Relaxed structures from a DFT study of interstitial H in amorphous Ga-Zn oxide (Ga:Zn = 1:5)

They can include metastable forms and reference structures, such as a clean host or a free molecule. Learned potentials proposed many of the starting structures, and made any amorphous part.

A periodic cell (Ga12HO78Zn60, charge -1), relaxed in HSE06:
151
Lattice="12.4633 0 0 0 12.4633 0 0 0 12.4633" pbc="T T T"
O 7.298 3.261 0.12
O 2.227 4.395 0.15
O 7.257 7.06 0.397
O 6.408 12.461 0.61
O 2.956 11.834 0.832
O 0.198 9.16 0.949
O 5.166 9.591 0.923
Zn 0.507 4.942 0.988
O 3.243 6.977 1.022
O 4.636 2.594 1.145
Zn 11.92 7.326 1.057
Zn 7.27 8.985 1.077
Zn 2.743 2.79 1.195
O 11.87 3.405 1.197
O 10.038 7.888 1.213
Zn 10.7 9.813 1.154
Zn 7.393 1.566 1.266
Zn 9.938 3.782 1.438
Zn 4.848 11.572 1.412
Zn 10.29 0.403 1.566
Zn 6.331 5.982 1.674
Ga 4.254 8.296 1.847
Zn 1.681 0.201 2.039
O 12.192 0.61 1.987
O 9.24 1.962 2.02
Zn 1.43 9.519 2.284
O 0.415 6.315 2.464
O 10.408 11.092 2.589
Zn 2.336 6.408 2.741
O 1.952 2.021 2.781
Zn 0.011 2.417 2.774
O 9.957 5.129 2.826
O 5.582 7.528 2.841
Zn 5.375 3.079 2.909
O 7.895 9.314 2.871
Zn 9.578 7.028 3
O 2.855 8.528 3.032
O 6.846 1.704 3.134
O 6.133 4.814 3.123
O 1.292 11.11 3.29
O 4.666 11.475 3.361
Zn 11.99 11.888 3.572
Zn 9.524 9.813 3.807
Zn 8.611 1.984 3.944
O 3.078 5.057 3.864
Ga 6.945 8.153 3.931
Zn 5.531 0.641 3.995
O 11.283 2.805 4.174
O 8.053 6.766 4.218
O 10.759 8.162 4.192
Zn 12.212 6.823 4.33
Zn 2.906 11.25 4.319
Ga 10.418 4.394 4.438
Zn 4.81 5.49 4.544
Zn 2.682 2.096 4.584
O 4.594 2.315 4.564
Zn 7.463 4.998 4.66
Zn 3.109 8.071 4.991
Zn 5.405 10.555 5.048
O 8.802 3.669 5.077
O 1.491 6.987 5.179
O 11.905 0.211 5.372
Zn 1.938 4.969 5.441
O 2.56 0.297 5.497
O 6.664 9.143 5.505
O 3.597 9.872 5.521
O 11.343 5.481 5.583
O 8.838 0.922 5.66
O 1.435 3.075 5.74
O 4.644 7.094 5.673
O 9.639 10.277 5.707
Zn 10.166 12.075 5.798
O 5.764 12.326 5.77
Zn 12.062 2.334 5.859
O 5.978 4.513 5.912
Zn 10.588 8.402 6.145
Zn 5.514 2.704 6.328
Zn 0.946 12.345 6.522
Zn 4.084 0.34 6.713
Ga 5.819 7.992 6.743
Zn 7.353 0.245 6.793
Zn 8.985 2.646 6.815
Zn 1.22 7.049 7.138
Zn 8.327 9.705 7.098
O 10.881 2.966 7.332
O 12.084 8.117 7.339
O 1.888 5.248 7.431
Zn 3.162 9.931 7.41
O 4.069 2.128 7.525
O 7.167 2.113 7.515
Zn 2.125 2.698 7.534
Zn 10.934 5.024 7.513
O 6.982 6.871 7.532
Zn 5.871 5.341 7.588
O 9.405 8.283 7.739
O 1.356 10.918 7.764
H 9.295 5.334 7.906
O 7.297 11.088 7.892
O 0.919 1.233 8.044
O 4.118 11.501 8.104
O 2.443 8.265 8.184
O 5.163 8.99 8.15
Zn 0.694 9.309 8.466
Ga 5.669 10.725 8.658
O 4.563 5.745 8.824
Zn 8.456 6.642 8.75
Zn 11.772 2.045 8.874
Ga 2.891 5.105 8.935
Zn 10.89 7.707 9.007
Zn 1.914 12.213 9.063
O 11.649 5.821 9.215
Zn 3.998 7.645 9.18
O 10.695 0.476 9.398
Zn 7.044 2.041 9.446
O 2.568 3.375 9.44
Zn 4.04 1.999 9.496
O 8.845 2.821 10.034
O 0.028 8.553 10.096
O 7.484 5.421 10.184
O 3.168 0.491 10.265
O 7.798 0.385 10.446
Zn 0.603 6.73 10.404
O 9.387 7.596 10.432
Ga 9.445 1.165 10.55
O 5.532 2.636 10.465
O 2.422 6.114 10.453
O 5.637 10.871 10.496
O 12.091 3.067 10.587
Zn 11.199 4.809 10.853
Zn 11.482 11.957 10.852
Zn 1.535 3.291 11.033
O 4.721 7.632 10.975
O 0.922 11.503 10.98
Zn 6.194 6.41 11.14
Zn 9.282 9.353 11.058
Ga 8.231 4.1 11.195
Zn 5.22 9.329 11.471
Ga 6.969 11.659 11.539
Zn 0.248 9.72 11.564
O 10.755 10.364 11.718
Ga 2.284 0.096 11.769
O 12.234 6.1 12.05
O 7.787 10.052 11.997
O 10.471 0.833 12.082
O 9.653 4.823 12.136
Ga 3.361 5.856 12.054
Ga 5.494 3.31 12.162
O 5.066 5.127 12.239
Zn 9.151 6.772 12.23
O 1.55 1.715 12.317
Zn 12.025 2.006 12.334

A periodic cell (Ga12HO78Zn60, charge -1), relaxed in r2SCAN:
151
Lattice="12.4633 0 0 0 12.4633 0 0 0 12.4633" pbc="T T T"
O 2.152 4.315 0.039
O 7.225 3.237 0.27
O 7.401 6.822 0.504
O 6.378 0.003 0.64
O 4.711 9.671 0.697
O 2.914 11.936 0.843
Zn 0.507 4.933 0.938
O 3.305 6.755 0.934
O 0.201 9.141 0.982
O 4.568 2.545 1.128
Zn 2.672 2.724 1.121
Zn 11.921 7.314 1.073
O 11.892 3.393 1.19
O 10.04 7.885 1.245
Zn 10.7 9.795 1.2
Zn 7.434 1.509 1.32
Zn 7.246 8.776 1.295
Zn 4.769 11.524 1.389
Zn 10.321 0.39 1.503
Zn 9.994 3.788 1.511
Ga 4.191 8.229 1.629
O 12.193 0.567 2.015
O 9.284 1.966 2.017
Zn 1.664 0.193 2.082
Zn 6.729 5.98 2.055
Zn 1.472 9.492 2.288
O 0.458 6.3 2.436
O 5.745 7.746 2.478
O 10.377 11.085 2.611
Zn 2.396 6.301 2.666
O 1.939 2.039 2.778
Zn 0 2.385 2.764
Zn 5.366 3.014 2.842
O 10.063 5.17 2.857
O 2.868 8.385 2.925
Zn 9.539 7.044 3.02
O 7.822 9.266 3.065
O 6.904 1.717 3.176
O 6.013 4.752 3.221
O 1.313 11.06 3.321
O 4.72 11.436 3.355
Zn 11.983 11.828 3.568
Zn 9.456 9.833 3.83
Zn 8.709 2.004 3.948
Zn 5.586 0.608 3.973
O 2.942 5.046 3.99
O 7.857 6.631 3.959
Ga 6.722 8.077 4.076
O 11.263 2.752 4.172
O 10.726 8.118 4.231
Zn 12.284 6.928 4.255
Zn 2.967 11.25 4.292
O 4.623 2.296 4.55
Ga 10.53 4.412 4.458
Zn 2.71 2.144 4.561
Zn 4.677 5.319 4.683
Zn 7.393 4.915 4.763
Zn 3.227 8.051 4.852
O 8.887 3.754 5.108
Zn 5.486 10.498 5.069
O 1.544 7.136 5.191
O 5.056 7.274 5.199
O 11.961 0.205 5.349
Zn 1.592 5.004 5.426
O 2.599 0.304 5.455
O 11.704 5.392 5.502
O 3.652 9.835 5.48
O 8.92 0.945 5.634
O 6.781 9.124 5.686
O 9.693 10.3 5.711
O 5.837 12.274 5.738
Zn 12.105 2.244 5.834
O 1.453 3.057 5.772
Zn 10.22 12.09 5.788
O 5.913 4.601 5.994
Zn 10.615 8.509 6.158
Zn 5.567 2.732 6.283
Zn 0.999 12.305 6.476
Zn 4.156 0.306 6.637
Zn 7.397 0.273 6.798
Zn 9.091 2.655 6.783
Ga 5.829 7.856 6.811
Zn 8.258 9.789 6.987
Zn 1.243 7.278 7.09
O 7.252 2.134 7.342
O 10.984 3.045 7.319
O 12.034 8.216 7.389
Zn 3.171 9.893 7.361
O 4.141 2.061 7.487
Zn 2.215 2.548 7.497
Zn 11.774 4.931 7.512
O 1.341 5.323 7.496
O 9.336 8.359 7.721
O 1.372 10.895 7.718
O 6.913 6.747 7.762
Zn 5.941 5.021 7.946
O 7.289 11.146 7.913
O 0.93 1.187 8.009
O 4.212 5.962 8.083
O 5.144 8.984 8.111
O 4.073 11.502 8.076
O 2.398 8.336 8.266
Zn 0.658 9.395 8.571
Ga 5.65 10.748 8.639
Ga 2.729 5.164 8.731
Zn 11.786 1.992 8.846
Zn 8.165 7.365 8.981
Zn 10.808 7.789 9.018
Zn 2.035 12.171 8.983
Zn 6.82 2.976 9.052
O 11.443 5.874 9.206
Zn 3.991 7.623 9.178
O 2.652 3.417 9.305
O 10.71 0.458 9.359
Zn 4.157 1.97 9.447
H 7.174 4.989 9.642
O 8.623 2.595 10.133
O 12.407 8.553 10.124
O 3.095 0.589 10.245
O 2.396 6.13 10.328
O 7.663 5.395 10.432
Zn 0.569 6.745 10.368
Ga 9.33 0.938 10.491
O 5.688 2.217 10.518
O 12.116 3.118 10.482
O 9.242 7.907 10.481
O 5.58 10.898 10.466
O 8.39 11.859 10.707
Zn 11.192 4.807 10.839
Zn 1.59 3.187 10.881
O 4.887 7.53 10.873
Zn 11.507 11.986 10.872
O 0.92 11.444 10.955
Zn 9.078 9.809 11.078
Ga 8.316 3.879 11.409
Zn 5.408 9.232 11.417
Zn 6.218 6.308 11.477
Zn 0.203 9.711 11.605
Ga 6.873 11.537 11.637
Ga 2.234 0.086 11.742
O 4.931 4.852 11.73
O 10.747 10.411 11.807
Ga 3.312 5.689 11.914
O 10.473 0.888 12.045
O 12.209 6.122 12.019
Ga 5.462 3.112 12.098
O 7.397 9.74 12.119
O 1.466 1.711 12.246
Zn 11.974 2.083 12.232
O 9.708 4.788 12.179
Zn 9.229 6.846 12.183

A periodic cell (Ga12HO78Zn60, charge -1), relaxed in HSE06:
151
Lattice="12.4633 0 0 0 12.4633 0 0 0 12.4633" pbc="T T T"
O 2.143 4.312 0.047
O 7.22 3.234 0.268
O 7.397 6.821 0.506
O 6.376 12.456 0.636
O 4.66 9.67 0.687
O 2.908 11.951 0.836
Zn 0.492 4.93 0.932
O 3.319 6.746 0.937
O 0.217 9.137 0.969
O 4.571 2.559 1.128
Zn 2.677 2.718 1.118
Zn 11.931 7.316 1.067
O 11.883 3.389 1.191
O 10.048 7.878 1.24
Zn 10.717 9.785 1.194
Zn 7.418 1.509 1.322
Zn 7.274 8.765 1.293
Zn 4.761 11.518 1.388
Zn 10.328 0.392 1.509
Zn 9.989 3.783 1.517
Ga 4.193 8.222 1.628
O 12.192 0.57 2.025
O 9.276 1.953 2.022
Zn 1.661 0.202 2.078
Zn 6.729 5.998 2.071
Zn 1.488 9.504 2.272
O 0.457 6.294 2.43
O 5.753 7.773 2.475
O 10.397 11.074 2.607
Zn 2.39 6.304 2.667
O 1.94 2.043 2.778
Zn 0 2.387 2.761
Zn 5.366 3.018 2.851
O 10.058 5.162 2.867
O 2.867 8.378 2.914
Zn 9.551 7.041 3.024
O 7.853 9.252 3.06
O 6.893 1.71 3.175
O 6.016 4.753 3.22
O 1.325 11.063 3.309
O 4.719 11.438 3.354
Zn 11.997 11.825 3.568
Zn 9.479 9.834 3.832
O 7.853 6.629 3.946
Zn 5.576 0.61 3.986
Zn 8.688 1.994 3.951
O 2.951 5.061 3.996
Ga 6.74 8.085 4.066
O 11.283 2.764 4.18
O 10.734 8.114 4.233
Zn 12.285 6.909 4.26
Zn 2.97 11.251 4.296
Ga 10.524 4.404 4.463
Zn 2.709 2.138 4.563
O 4.622 2.294 4.554
Zn 4.692 5.333 4.675
Zn 7.391 4.915 4.765
Zn 3.226 8.058 4.843
O 8.883 3.746 5.099
Zn 5.473 10.503 5.076
O 1.547 7.132 5.188
O 5.061 7.288 5.189
O 11.963 0.199 5.351
Zn 1.621 5.003 5.439
O 2.602 0.3 5.459
O 11.677 5.397 5.509
O 3.645 9.835 5.483
O 8.922 0.935 5.635
O 6.782 9.13 5.666
O 9.706 10.305 5.712
O 5.832 12.272 5.743
Zn 12.111 2.254 5.841
O 1.463 3.058 5.78
Zn 10.23 12.095 5.809
O 5.912 4.603 5.991
Zn 10.622 8.513 6.159
Zn 5.562 2.741 6.297
Zn 1.003 12.306 6.476
Zn 4.155 0.307 6.649
Zn 7.392 0.27 6.798
Zn 9.077 2.655 6.775
Ga 5.833 7.865 6.793
Zn 8.266 9.788 6.974
Zn 1.252 7.273 7.086
O 7.247 2.12 7.345
O 10.976 3.046 7.32
O 12.041 8.21 7.384
Zn 3.173 9.908 7.369
O 4.136 2.059 7.494
Zn 2.213 2.545 7.508
Zn 11.768 4.938 7.507
O 1.344 5.323 7.503
O 6.913 6.766 7.743
O 9.345 8.361 7.718
O 1.368 10.899 7.723
Zn 5.944 5.037 7.948
O 7.296 11.136 7.908
O 0.914 1.193 8.005
O 4.199 5.965 8.08
O 5.152 8.988 8.091
O 4.089 11.498 8.077
O 2.405 8.338 8.257
Zn 0.668 9.381 8.555
Ga 5.659 10.744 8.633
Ga 2.729 5.168 8.742
Zn 11.764 1.992 8.846
Zn 8.176 7.362 8.961
Zn 10.817 7.791 9.019
Zn 1.98 12.18 9.001
Zn 6.819 2.976 9.056
O 11.439 5.875 9.206
Zn 4.009 7.626 9.161
O 2.646 3.423 9.309
O 10.7 0.454 9.363
Zn 4.151 1.96 9.454
H 7.189 4.994 9.656
O 12.418 8.554 10.119
O 3.08 0.581 10.239
O 8.627 2.587 10.154
O 2.391 6.121 10.34
O 7.662 5.394 10.447
Zn 0.564 6.745 10.372
Ga 9.331 0.936 10.5
O 5.675 2.216 10.528
O 12.111 3.117 10.483
O 9.236 7.908 10.475
O 5.597 10.895 10.455
O 8.392 11.862 10.72
Zn 11.183 4.804 10.834
Zn 1.581 3.193 10.882
O 4.908 7.547 10.853
Zn 11.489 11.974 10.874
O 0.912 11.455 10.952
Zn 9.068 9.805 11.079
Ga 8.308 3.876 11.412
Zn 5.393 9.247 11.426
Zn 6.207 6.307 11.477
Zn 0.205 9.715 11.595
Ga 6.873 11.536 11.636
Ga 2.23 0.09 11.739
O 4.922 4.854 11.74
O 10.745 10.396 11.802
Ga 3.303 5.677 11.922
O 10.482 0.879 12.046
O 12.202 6.117 12.017
Ga 5.46 3.118 12.097
O 7.393 9.746 12.128
O 1.467 1.71 12.242
Zn 11.974 2.087 12.231
O 9.702 4.778 12.177
Zn 9.221 6.841 12.179

A periodic cell (Ga12HO78Zn60, charge -1), relaxed in r2SCAN:
151
Lattice="12.4633 0 0 0 12.4633 0 0 0 12.4633" pbc="T T T"
O 7.312 3.219 0.132
O 2.222 4.326 0.152
O 7.273 7.037 0.352
O 6.464 12.411 0.631
O 2.957 11.791 0.806
O 5.249 9.562 0.922
Zn 0.517 4.888 1.034
O 3.248 6.956 0.989
Zn 7.407 8.977 1.008
O 0.122 9.152 1.03
O 4.636 2.534 1.13
Zn 11.906 7.301 1.054
Zn 10.563 9.779 1.133
Zn 2.736 2.7 1.183
O 11.876 3.351 1.21
O 10.022 7.826 1.232
Zn 7.428 1.52 1.284
Zn 9.947 3.756 1.433
Zn 4.854 11.528 1.365
Zn 10.267 0.325 1.565
Zn 6.32 5.934 1.581
Ga 4.284 8.283 1.8
Zn 1.677 0.12 2.035
O 12.177 0.523 1.966
O 9.269 1.93 2.014
Zn 1.416 9.45 2.321
O 0.435 6.314 2.462
Zn 2.361 6.427 2.716
O 10.333 11.024 2.655
O 1.942 1.956 2.778
Zn 0.003 2.325 2.774
O 9.992 5.099 2.833
O 5.54 7.414 2.836
O 7.976 9.214 2.83
Zn 5.381 3.044 2.882
O 6.139 4.778 3.043
Zn 9.56 6.999 3.009
O 2.895 8.503 3.024
O 6.89 1.705 3.16
O 1.259 11.062 3.306
O 4.617 11.504 3.314
Zn 11.942 11.824 3.578
Zn 5.516 0.65 3.945
Zn 8.7 1.931 3.949
O 3.03 5.139 3.939
Ga 6.931 8.091 3.86
Zn 9.495 9.756 3.971
O 11.253 2.672 4.171
O 8.057 6.724 4.26
Zn 12.242 6.871 4.29
O 10.713 8.116 4.279
Zn 2.877 11.253 4.313
Ga 10.508 4.333 4.414
O 4.582 2.328 4.541
Zn 7.492 4.905 4.529
Zn 4.824 5.545 4.457
Zn 2.671 2.12 4.577
Zn 3.17 8.039 5.013
Zn 5.385 10.574 4.955
O 8.867 3.666 5.084
O 1.458 7.128 5.246
O 6.599 9.163 5.326
O 11.851 0.132 5.384
O 2.523 0.307 5.483
Zn 1.785 5.027 5.459
O 11.636 5.339 5.471
O 3.585 9.874 5.501
O 8.899 0.856 5.651
O 1.421 3.087 5.736
O 5.728 12.336 5.724
O 6.001 4.536 5.805
O 4.709 7.074 5.785
Zn 12.069 2.274 5.873
Zn 10.149 11.911 5.884
O 9.61 10.098 6.032
Zn 10.528 8.287 6.249
Zn 5.533 2.747 6.304
Zn 0.915 12.302 6.499
Zn 7.338 0.257 6.709
Zn 4.075 0.373 6.66
H 8.906 6.422 6.746
Ga 5.926 8.162 6.722
Zn 9.03 2.602 6.799
Zn 1.171 7.176 7.181
O 10.892 3.041 7.332
Zn 5.694 5.554 7.331
O 9.679 6.569 7.319
Zn 11.24 5.085 7.427
Zn 3.137 9.931 7.377
O 7.191 2.142 7.455
O 4.085 2.155 7.496
Zn 2.129 2.683 7.511
O 1.74 5.325 7.461
O 7.041 6.963 7.544
O 11.94 8.156 7.546
O 1.313 10.898 7.765
O 7.225 11.227 7.911
O 0.904 1.232 7.991
O 5.146 9.08 8.117
Zn 8.839 10.171 8.08
O 4.015 11.562 8.094
O 2.413 8.312 8.235
Zn 0.672 9.364 8.624
O 4.533 5.798 8.74
Ga 5.606 10.828 8.666
Zn 11.779 2.038 8.863
Ga 2.861 5.139 8.89
Zn 8.271 6.728 8.983
Zn 2.012 12.214 8.975
Zn 10.965 7.6 9.205
Zn 4.014 7.702 9.173
O 11.664 5.716 9.252
O 10.694 0.468 9.368
Zn 7.061 2.051 9.383
O 2.56 3.395 9.399
Zn 4.057 2.028 9.464
O 8.879 2.834 10.001
O 7.482 5.361 10.184
O 0.1 8.476 10.215
O 3.104 0.576 10.258
O 7.789 0.427 10.442
O 5.555 2.627 10.44
O 9.388 7.569 10.372
Ga 9.456 1.165 10.537
O 2.481 6.101 10.468
Zn 0.666 6.655 10.482
Zn 9.225 9.585 10.492
O 5.545 10.974 10.504
O 12.098 2.995 10.601
Zn 11.424 11.869 10.815
Zn 11.216 4.721 10.895
O 4.832 7.679 10.911
Zn 1.553 3.2 11.007
O 0.882 11.446 10.984
Zn 6.184 6.377 11.111
Ga 8.253 4.059 11.218
Zn 5.514 9.31 11.439
Ga 6.968 11.666 11.502
Ga 2.246 0.039 11.745
Zn 0.195 9.705 11.653
O 10.663 10.283 11.696
O 7.698 9.943 11.8
O 10.452 0.778 12.081
Ga 3.354 5.764 12.081
O 12.24 6.036 12.082
Ga 5.509 3.255 12.155
O 9.662 4.814 12.153
O 5.088 5.091 12.246
Zn 9.175 6.808 12.201
O 1.531 1.667 12.329
Zn 12.017 1.924 12.353

A periodic cell (Ga12HO78Zn60, charge -1), relaxed in HSE06:
151
Lattice="12.4633 0 0 0 12.4633 0 0 0 12.4633" pbc="T T T"
O 7.307 3.224 0.127
O 2.219 4.319 0.154
O 7.275 7.031 0.359
O 6.456 12.408 0.623
O 2.948 11.793 0.796
O 5.23 9.558 0.918
Zn 0.511 4.881 1.025
O 3.258 6.943 0.988
Zn 7.38 8.974 1.012
O 0.145 9.139 1.017
O 4.64 2.547 1.126
Zn 11.921 7.295 1.058
Zn 10.587 9.76 1.141
Zn 2.741 2.692 1.175
O 11.868 3.349 1.208
O 10.037 7.814 1.237
Zn 7.415 1.519 1.281
Zn 9.941 3.75 1.438
Zn 4.846 11.526 1.364
Zn 10.274 0.324 1.564
Zn 6.316 5.937 1.593
Ga 4.283 8.272 1.794
Zn 1.672 0.129 2.026
O 12.176 0.524 1.972
O 9.26 1.915 2.015
Zn 1.43 9.462 2.311
O 0.44 6.297 2.461
Zn 2.361 6.425 2.72
O 10.347 11.017 2.652
O 1.943 1.96 2.773
Zn 0.001 2.324 2.767
O 9.976 5.09 2.838
O 5.554 7.43 2.82
O 7.981 9.208 2.826
Zn 5.384 3.05 2.883
Zn 9.565 6.994 3.018
O 2.897 8.491 3.013
O 6.14 4.782 3.055
O 6.875 1.7 3.151
O 1.272 11.066 3.294
O 4.618 11.508 3.312
Zn 11.955 11.818 3.576
Zn 8.675 1.923 3.944
O 3.047 5.146 3.943
Ga 6.936 8.095 3.857
Zn 5.504 0.656 3.954
Zn 9.504 9.752 3.962
O 11.274 2.688 4.177
O 8.051 6.729 4.262
Zn 12.245 6.849 4.295
O 10.724 8.108 4.274
Zn 2.881 11.255 4.314
Ga 10.498 4.326 4.412
O 4.581 2.334 4.542
Zn 7.492 4.911 4.541
Zn 4.834 5.538 4.475
Zn 2.669 2.114 4.574
Zn 3.176 8.039 5.008
Zn 5.379 10.579 4.957
O 8.86 3.653 5.072
O 1.466 7.118 5.241
O 6.592 9.165 5.315
O 11.854 0.128 5.379
O 2.524 0.305 5.483
Zn 1.823 5.028 5.471
O 11.599 5.343 5.474
O 3.581 9.874 5.499
O 8.889 0.849 5.649
O 1.435 3.093 5.741
O 5.723 12.338 5.724
O 6.006 4.536 5.825
O 4.722 7.081 5.778
Zn 12.078 2.301 5.879
Zn 10.155 11.923 5.884
O 9.622 10.107 6.009
Zn 10.54 8.305 6.241
Zn 5.528 2.749 6.31
Zn 0.915 12.304 6.496
Zn 7.328 0.259 6.713
Zn 4.072 0.367 6.667
Ga 5.931 8.167 6.713
Zn 9.021 2.595 6.783
H 8.892 6.452 6.776
Zn 1.185 7.174 7.173
O 10.881 3.045 7.332
Zn 5.72 5.571 7.345
O 9.671 6.573 7.339
Zn 11.211 5.091 7.428
Zn 3.133 9.941 7.378
O 4.084 2.149 7.5
O 7.19 2.138 7.463
Zn 2.134 2.679 7.516
O 1.757 5.327 7.466
O 7.051 6.985 7.543
O 11.946 8.15 7.534
O 1.308 10.902 7.763
O 7.219 11.232 7.915
O 0.891 1.241 7.984
O 5.153 9.083 8.104
Zn 8.836 10.175 8.085
O 4.019 11.557 8.096
O 2.417 8.316 8.228
Zn 0.673 9.353 8.604
O 4.526 5.8 8.727
Ga 5.605 10.825 8.662
Zn 11.763 2.038 8.861
Ga 2.865 5.139 8.897
Zn 8.276 6.726 8.994
Zn 1.975 12.221 8.983
Zn 10.97 7.602 9.202
Zn 4.027 7.703 9.157
O 11.663 5.72 9.252
O 10.685 0.471 9.375
Zn 7.068 2.047 9.393
O 2.566 3.398 9.401
Zn 4.053 2.023 9.469
O 8.875 2.831 10.019
O 7.479 5.364 10.192
O 0.106 8.478 10.207
O 3.091 0.572 10.252
O 5.553 2.62 10.442
O 9.393 7.568 10.382
O 7.795 0.424 10.455
Ga 9.455 1.164 10.545
O 2.479 6.089 10.475
Zn 0.666 6.66 10.483
Zn 9.226 9.577 10.522
O 5.549 10.977 10.495
O 12.099 2.998 10.598
Zn 11.415 11.867 10.819
Zn 11.216 4.725 10.893
O 4.844 7.69 10.894
Zn 1.552 3.196 11.003
O 0.879 11.453 10.976
Zn 6.181 6.378 11.135
Ga 8.249 4.064 11.22
Zn 5.495 9.323 11.438
Ga 6.963 11.664 11.5
Zn 0.197 9.707 11.644
Ga 2.244 0.037 11.738
O 10.673 10.286 11.71
O 7.689 9.948 11.811
O 10.457 0.78 12.078
Ga 5.509 3.257 12.149
Ga 3.345 5.752 12.083
O 12.242 6.033 12.079
O 9.658 4.809 12.15
O 5.077 5.085 12.238
Zn 9.178 6.804 12.209
O 1.531 1.66 12.324
Zn 12.017 1.934 12.347

A periodic cell (Ga12O78Zn60), relaxed in r2SCAN:
150
Lattice="12.4633 0 0 0 12.4633 0 0 0 12.4633" pbc="T T T"
O 2.267 4.341 0.149
O 7.34 3.234 0.154
O 7.3 7.061 0.376
O 6.439 12.45 0.641
O 2.96 11.752 0.842
O 0.215 9.147 0.937
Zn 0.556 4.886 1.012
O 3.298 6.966 1.015
Zn 11.954 7.31 1.035
O 5.259 9.584 0.962
Zn 7.333 8.986 1.087
O 4.671 2.572 1.184
Zn 2.777 2.749 1.223
O 11.883 3.379 1.214
O 10.066 7.87 1.188
Zn 10.737 9.808 1.162
Zn 7.418 1.542 1.312
Zn 9.951 3.742 1.448
Zn 4.859 11.556 1.405
Zn 10.262 0.35 1.59
Zn 6.344 5.944 1.601
Ga 4.305 8.296 1.842
Zn 1.688 0.192 2.021
O 12.182 0.607 1.964
O 9.259 1.939 2.061
Zn 1.495 9.54 2.221
O 0.478 6.304 2.432
O 10.425 11.042 2.623
Zn 2.401 6.404 2.707
O 1.956 2.001 2.802
Zn 0.022 2.401 2.806
O 9.934 5.101 2.819
Zn 5.391 3.094 2.943
Zn 9.56 6.994 2.946
O 5.586 7.465 2.882
O 7.973 9.262 2.878
O 2.889 8.537 3.018
O 6.193 4.816 3.093
O 6.862 1.711 3.178
O 1.264 11.102 3.264
O 4.608 11.52 3.352
Zn 11.982 11.893 3.576
O 3.124 5.088 3.868
Ga 6.971 8.127 3.917
Zn 9.651 9.685 3.86
Zn 5.518 0.661 4.002
Zn 8.632 1.978 3.981
O 11.295 2.789 4.203
Zn 12.315 6.841 4.222
O 10.724 8.016 4.248
O 8.109 6.784 4.309
Zn 2.835 11.286 4.322
Ga 10.447 4.391 4.43
Zn 4.872 5.596 4.464
Zn 2.679 2.127 4.6
O 4.594 2.342 4.592
Zn 7.51 4.988 4.627
Zn 3.082 8.085 4.989
Zn 5.286 10.572 4.977
O 8.837 3.676 5.11
O 1.492 7.007 5.223
O 11.886 0.216 5.373
O 2.518 0.325 5.502
Zn 1.998 5.003 5.455
O 11.4 5.517 5.532
O 6.58 9.183 5.465
O 3.52 9.893 5.526
O 8.822 0.925 5.711
O 1.44 3.119 5.747
O 4.625 7.119 5.709
O 9.556 10.279 5.713
Zn 10.158 12.061 5.798
O 5.739 12.303 5.774
Zn 12.094 2.319 5.885
O 6.007 4.588 5.873
Zn 10.482 7.405 6.126
Zn 5.491 2.807 6.343
Zn 0.915 12.329 6.535
Zn 7.939 10.144 6.569
Zn 4.06 0.392 6.688
Zn 7.269 0.372 6.829
Zn 9.014 2.645 6.833
Ga 5.734 8.081 6.791
Zn 1.162 7.052 7.178
O 10.896 2.99 7.366
O 1.914 5.263 7.441
O 11.932 8.03 7.392
Zn 3.063 9.92 7.415
O 4.081 2.166 7.531
O 7.165 2.212 7.527
Zn 2.122 2.743 7.549
Zn 5.83 5.481 7.489
Zn 11.127 4.958 7.568
O 9.753 6.407 7.642
O 6.982 7.046 7.584
O 1.257 10.896 7.784
O 7.185 11.174 7.929
O 0.935 1.248 8.022
O 3.967 11.565 8.104
O 2.365 8.265 8.223
O 5.036 9.087 8.155
Zn 0.542 9.292 8.455
Ga 5.535 10.817 8.692
O 4.606 5.804 8.824
Zn 11.806 2.006 8.905
Ga 2.935 5.125 8.943
Zn 8.301 6.58 8.896
Zn 1.983 12.194 9.02
Zn 10.937 7.388 9.058
O 11.845 5.597 9.317
Zn 3.922 7.693 9.255
O 10.707 0.448 9.398
Zn 4.062 2.02 9.498
Zn 7.059 2.091 9.454
O 2.587 3.398 9.457
O 8.895 2.831 10.022
O 12.458 8.466 10.112
O 7.496 5.365 10.211
O 3.128 0.556 10.275
O 9.374 7.63 10.344
O 7.795 0.418 10.429
O 5.547 2.642 10.489
O 2.527 6.16 10.476
Zn 0.689 6.692 10.458
O 5.544 10.981 10.522
Ga 9.467 1.156 10.554
O 12.123 2.923 10.658
Zn 11.505 11.943 10.858
Zn 1.572 3.17 11.046
Zn 11.298 4.677 10.956
O 4.828 7.695 10.954
O 0.929 11.455 10.988
Zn 6.199 6.405 11.113
Zn 9.277 9.364 11.06
Ga 8.282 4.061 11.237
Zn 5.454 9.341 11.479
Zn 0.249 9.674 11.537
Ga 6.947 11.709 11.519
O 10.741 10.351 11.728
Ga 2.298 0.032 11.775
O 7.669 9.993 11.891
O 10.445 0.786 12.11
Ga 3.392 5.794 12.09
O 12.291 6.054 12.08
Ga 5.529 3.285 12.198
O 9.696 4.826 12.154
Zn 9.184 6.772 12.202
O 5.129 5.123 12.283
O 1.583 1.651 12.389
Zn 12.053 1.889 12.43
